Relaxed surfaces of Y3Te2S (P-3m1)

Miller indices refer to the conventional cell with roughly a = 4.2 Å, c = 10.5 Å. A slab's termination, or an adsorbate's site, needn't be the most stable one. Unless it was free, the lattice is the bulk crystal's, which may come from another functional.

A (10-12) slab (5 S, 10 Te and 15 Y atoms), relaxed in r2SCAN+rVV10:
30
Lattice="4.138 0 0 0 12.7688 0 0 0 27.5786" pbc="T T F"
Te 2.069 6.559 7.202
Te 2.069 11.059 7.634
S 2.069 2.429 7.866
Y 0 4.382 7.951
Y 0 8.714 8
Y 0 0.545 8.249
Y 2.069 6.772 10.37
Y 2.069 2.201 10.696
Te 0 4.54 10.847
S 0 0.372 10.888
Te 0 8.995 10.944
Y 2.069 11.313 10.853
Y 0 0.18 13.556
Te 2.069 6.972 13.704
Y 0 4.723 13.789
S 2.069 11.107 13.789
Te 2.069 2.474 13.874
Y 0 9.266 14.023
Te 0 0.451 16.634
Te 0 4.906 16.731
S 0 9.074 16.691
Y 2.069 10.902 16.726
Y 2.069 7.245 16.883
Y 2.069 2.673 17.208
Y 0 8.901 19.33
Y 0 0.731 19.579
Y 0 5.063 19.627
S 2.069 7.016 19.712
Te 2.069 11.155 19.945
Te 2.069 2.887 20.377
